Relaxed structures: Pnma MoO3(100) on P-3m1 Hf2N2S(0001)

5 cells of MoO3(100) on 6 of Hf2N2S(0001), with [010] along [11-20]; the film is strained by −3.1% and −4.9% in the plane and +4.5% along its normal. The learned potential PET-MAD placed the film on the substrate, for up to three pairs of terminations. DFT then relaxed up to 6 Å on each side of the interface, with the rest of the substrate held and the rest of the film rigid, and the same atoms of each slab alone.

The interface (48 Hf, 30 Mo, 48 N, 90 O and 24 S atoms), relaxed in r2SCAN+rVV10:
240
Lattice="3.5708 0 0 0 18.5545 0 0 0 60.48" pbc="T T F"
N 3.57 2.063 6.785
N 1.785 5.155 6.785
N 3.57 8.248 6.785
N 1.785 11.34 6.785
N 3.57 14.433 6.785
N 1.785 17.525 6.785
Hf 1.785 1.032 7.318
Hf 3.57 4.124 7.318
Hf 1.785 7.217 7.318
Hf 3.57 10.309 7.318
Hf 1.785 13.401 7.318
Hf 3.57 16.494 7.318
S 0.001 0.003 9.213
S 1.787 3.095 9.213
S 0.001 6.188 9.213
S 1.787 9.28 9.213
S 0.001 12.372 9.213
S 1.787 15.465 9.213
Hf 3.57 2.062 11.097
Hf 1.784 5.154 11.097
Hf 3.57 8.246 11.097
Hf 1.784 11.339 11.097
Hf 3.57 14.431 11.097
Hf 1.784 17.524 11.097
N 1.785 1.031 11.547
N 0 4.123 11.547
N 1.785 7.216 11.547
N 0 10.308 11.547
N 1.785 13.4 11.547
N 0 16.493 11.547
N 0 2.062 13.267
N 1.785 5.154 13.267
N 0 8.246 13.267
N 1.785 11.339 13.267
N 0 14.431 13.267
N 1.785 17.524 13.267
Hf 1.785 1.031 13.712
Hf 0 4.123 13.712
Hf 1.785 7.216 13.712
Hf 0 10.308 13.712
Hf 1.785 13.4 13.712
Hf 0 16.493 13.712
S 0 0 15.604
S 1.785 3.092 15.604
S 0 6.185 15.604
S 1.785 9.277 15.604
S 0 12.37 15.604
S 1.785 15.462 15.604
Hf 0 2.062 17.496
Hf 1.785 5.154 17.496
Hf 0 8.246 17.496
Hf 1.785 11.339 17.496
Hf 0 14.431 17.496
Hf 1.785 17.524 17.496
N 1.785 1.031 17.941
N 0 4.123 17.941
N 1.785 7.216 17.941
N 0 10.308 17.941
N 1.785 13.4 17.941
N 0 16.493 17.941
N 0 2.062 19.661
N 1.785 5.154 19.661
N 0 8.246 19.661
N 1.785 11.339 19.661
N 0 14.431 19.661
N 1.785 17.524 19.661
Hf 1.785 1.031 20.106
Hf 0 4.123 20.106
Hf 1.785 7.216 20.106
Hf 0 10.308 20.106
Hf 1.785 13.4 20.106
Hf 0 16.493 20.106
S 0 0 21.998
S 1.785 3.092 21.998
S 0 6.185 21.998
S 1.785 9.277 21.998
S 0 12.37 21.998
S 1.785 15.462 21.998
Hf 0 2.062 23.89
Hf 1.785 5.154 23.89
Hf 0 8.246 23.89
Hf 1.785 11.339 23.89
Hf 0 14.431 23.89
Hf 1.785 17.524 23.89
N 1.785 1.031 24.335
N 0 4.123 24.335
N 1.785 7.216 24.335
N 0 10.308 24.335
N 1.785 13.4 24.335
N 0 16.493 24.335
N 3.569 2.055 26.037
N 1.787 5.153 26.034
N 0.006 8.261 26.038
N 1.787 11.343 26.058
N 3.567 14.429 26.061
N 1.777 17.518 26.055
Hf 1.782 1.03 26.512
Hf 3.57 4.116 26.503
Hf 1.791 7.226 26.492
Hf 0.001 10.316 26.538
Hf 1.785 13.399 26.546
Hf 3.563 16.489 26.532
S 1.813 3.066 28.347
S 0.01 6.201 28.286
S 3.54 0.011 28.377
S 1.816 9.261 28.38
S 3.547 12.359 28.417
S 1.769 15.461 28.419
Hf 1.781 5.157 30.081
Hf 0.031 8.158 30.35
Hf 1.721 17.586 30.26
Hf 3.424 2.143 30.498
Hf 1.912 11.289 30.479
Hf 3.53 14.463 30.457
N 1.788 7.125 30.641
N 0.005 4.242 30.663
N 1.616 1.089 30.779
N 0.158 10.21 30.754
N 1.738 13.373 30.793
N 3.537 16.577 30.775
O 3.476 7.615 32.538
O 3.102 2.876 32.694
O 2.242 11.055 32.683
O 3.382 14.51 32.652
O 3.087 0.018 32.827
O 3.079 5.386 34.048
Mo 3.247 7.216 34.185
Mo 3.059 3.401 34.322
Mo 2.668 10.929 34.356
Mo 3.215 14.619 34.357
O 2.989 9.114 34.549
O 3.067 16.428 34.498
Mo 3.053 18.377 34.491
O 3.025 12.728 34.624
O 3.067 1.647 34.931
O 1.276 3.62 34.863
O 1.358 7.169 34.864
O 1.351 14.574 34.982
O 1.05 10.901 35.08
O 1.271 18.262 35.059
O 3.052 3.542 36.817
O 3.07 7.179 36.821
O 3.075 14.631 36.84
O 2.949 10.911 36.89
O 3.053 18.318 36.892
O 1.271 1.614 37.188
O 1.272 5.314 37.192
O 1.225 9.01 37.194
O 1.232 12.732 37.212
O 1.274 16.441 37.21
Mo 1.262 3.409 37.515
Mo 1.289 7.112 37.514
Mo 1.163 10.81 37.523
Mo 1.294 14.519 37.519
Mo 1.263 18.232 37.524
O 1.252 3.432 39.185
O 1.252 7.143 39.185
O 1.252 10.854 39.185
O 1.252 14.564 39.185
O 1.252 18.275 39.185
O 3.033 1.573 39.828
O 3.033 5.284 39.828
O 3.033 8.995 39.828
O 3.033 12.706 39.828
O 3.033 16.417 39.828
Mo 3.037 1.632 41.501
Mo 3.037 5.343 41.501
Mo 3.037 9.054 41.501
Mo 3.037 12.765 41.501
Mo 3.037 16.476 41.501
O 3.036 3.361 41.838
O 3.036 7.072 41.838
O 3.036 10.783 41.838
O 3.036 14.494 41.838
O 3.036 18.205 41.838
O 1.252 1.414 42.102
O 1.252 5.125 42.102
O 1.252 8.836 42.102
O 1.252 12.546 42.102
O 1.252 16.257 42.102
O 3.036 1.458 44.021
O 3.036 5.169 44.021
O 3.036 8.88 44.021
O 3.036 12.59 44.021
O 3.036 16.301 44.021
O 1.249 3.218 44.297
O 1.249 6.929 44.297
O 1.249 10.639 44.297
O 1.249 14.35 44.297
O 1.249 18.061 44.297
Mo 1.251 1.235 44.621
Mo 1.251 4.946 44.621
Mo 1.251 8.657 44.621
Mo 1.251 12.368 44.621
Mo 1.251 16.079 44.621
O 1.255 1.293 46.294
O 1.255 5.004 46.294
O 1.255 8.715 46.294
O 1.255 12.426 46.294
O 1.255 16.137 46.294
O 3.038 3.151 46.95
O 3.038 6.862 46.95
O 3.038 10.572 46.95
O 3.038 14.283 46.95
O 3.038 17.994 46.95
Mo 3.035 3.098 48.619
Mo 3.035 6.809 48.619
Mo 3.035 10.52 48.619
Mo 3.035 14.23 48.619
Mo 3.035 17.941 48.619
O 3.026 1.36 48.966
O 3.026 5.071 48.966
O 3.026 8.782 48.966
O 3.026 12.493 48.966
O 3.026 16.204 48.966
O 1.244 3.3 49.228
O 1.244 7.011 49.228
O 1.244 10.722 49.228
O 1.244 14.433 49.228
O 1.244 18.144 49.228
O 3.03 3.245 51.267
O 3.03 6.956 51.267
O 3.03 10.667 51.267
O 3.03 14.378 51.267
O 3.03 18.089 51.267
O 1.245 1.474 51.526
O 1.245 5.185 51.526
O 1.245 8.896 51.526
O 1.245 12.607 51.526
O 1.245 16.318 51.526
Mo 1.243 3.439 51.874
Mo 1.243 7.15 51.874
Mo 1.243 10.861 51.874
Mo 1.243 14.572 51.874
Mo 1.243 18.283 51.874
O 1.243 3.389 53.537
O 1.243 7.1 53.537
O 1.243 10.811 53.537
O 1.243 14.522 53.537
O 1.243 18.233 53.537

The strained slab of Pnma MoO3(100) alone (30 Mo and 90 O atoms), relaxed in r2SCAN+rVV10:
120
Lattice="3.5708 0 0 0 18.5545 0 0 0 34.56" pbc="T T F"
O 3.009 3.358 6.895
O 3.011 7.068 6.895
O 3.009 10.78 6.895
O 3.006 14.49 6.895
O 3.006 18.201 6.895
Mo 3.01 3.295 8.559
Mo 3.012 7.006 8.559
Mo 3.01 10.716 8.56
Mo 3.006 14.427 8.559
Mo 3.006 18.138 8.559
O 3.009 1.556 8.904
O 3.012 5.267 8.905
O 3.011 8.978 8.905
O 3.009 12.689 8.904
O 3.006 16.399 8.904
O 1.225 3.515 9.167
O 1.227 7.227 9.167
O 1.225 10.936 9.168
O 1.221 14.648 9.167
O 1.221 18.358 9.166
O 3.007 3.439 11.128
O 3.006 7.149 11.128
O 3.006 10.862 11.129
O 3.009 14.574 11.128
O 3.008 18.285 11.127
O 1.222 1.689 11.383
O 1.22 5.4 11.384
O 1.22 9.111 11.385
O 1.222 12.822 11.386
O 1.222 16.533 11.384
Mo 1.222 3.666 11.731
Mo 1.222 7.376 11.731
Mo 1.222 11.088 11.732
Mo 1.224 14.798 11.731
Mo 1.224 18.51 11.73
O 1.224 3.601 13.399
O 1.224 7.311 13.399
O 1.224 11.022 13.399
O 1.224 14.733 13.399
O 1.224 18.444 13.399
O 3.005 1.742 14.041
O 3.005 5.453 14.041
O 3.005 9.164 14.041
O 3.005 12.875 14.041
O 3.005 16.586 14.041
Mo 3.009 1.801 15.715
Mo 3.009 5.512 15.715
Mo 3.009 9.223 15.715
Mo 3.009 12.934 15.715
Mo 3.009 16.645 15.715
O 3.008 3.53 16.052
O 3.008 7.241 16.052
O 3.008 10.952 16.052
O 3.008 14.663 16.052
O 3.008 18.374 16.052
O 1.224 1.583 16.316
O 1.224 5.293 16.316
O 1.224 9.004 16.316
O 1.224 12.715 16.316
O 1.224 16.426 16.316
O 3.008 1.627 18.235
O 3.008 5.338 18.235
O 3.008 9.048 18.235
O 3.008 12.759 18.235
O 3.008 16.47 18.235
O 1.221 3.386 18.511
O 1.221 7.097 18.511
O 1.221 10.808 18.511
O 1.221 14.519 18.511
O 1.221 18.23 18.511
Mo 1.223 1.404 18.835
Mo 1.223 5.115 18.835
Mo 1.223 8.826 18.835
Mo 1.223 12.537 18.835
Mo 1.223 16.248 18.835
O 1.227 1.462 20.508
O 1.227 5.173 20.508
O 1.227 8.884 20.508
O 1.227 12.595 20.508
O 1.227 16.306 20.508
O 3.01 3.319 21.164
O 3.01 7.03 21.164
O 3.01 10.741 21.164
O 3.01 14.452 21.164
O 3.01 18.163 21.164
Mo 3.007 3.267 22.832
Mo 3.007 6.977 22.832
Mo 3.007 10.688 22.832
Mo 3.007 14.399 22.832
Mo 3.007 18.11 22.832
O 2.998 1.529 23.18
O 2.998 5.24 23.18
O 2.998 8.951 23.18
O 2.998 12.662 23.18
O 2.998 16.373 23.18
O 1.216 3.469 23.442
O 1.216 7.18 23.442
O 1.216 10.891 23.442
O 1.216 14.602 23.442
O 1.216 18.313 23.442
O 3.002 3.414 25.481
O 3.002 7.125 25.481
O 3.002 10.836 25.481
O 3.002 14.547 25.481
O 3.002 18.258 25.481
O 1.217 1.643 25.74
O 1.217 5.354 25.74
O 1.217 9.065 25.74
O 1.217 12.775 25.74
O 1.217 16.486 25.74
Mo 1.215 3.608 26.088
Mo 1.215 7.319 26.088
Mo 1.215 11.03 26.088
Mo 1.215 14.741 26.088
Mo 1.215 18.452 26.088
O 1.215 3.558 27.751
O 1.215 7.269 27.751
O 1.215 10.98 27.751
O 1.215 14.691 27.751
O 1.215 18.402 27.751
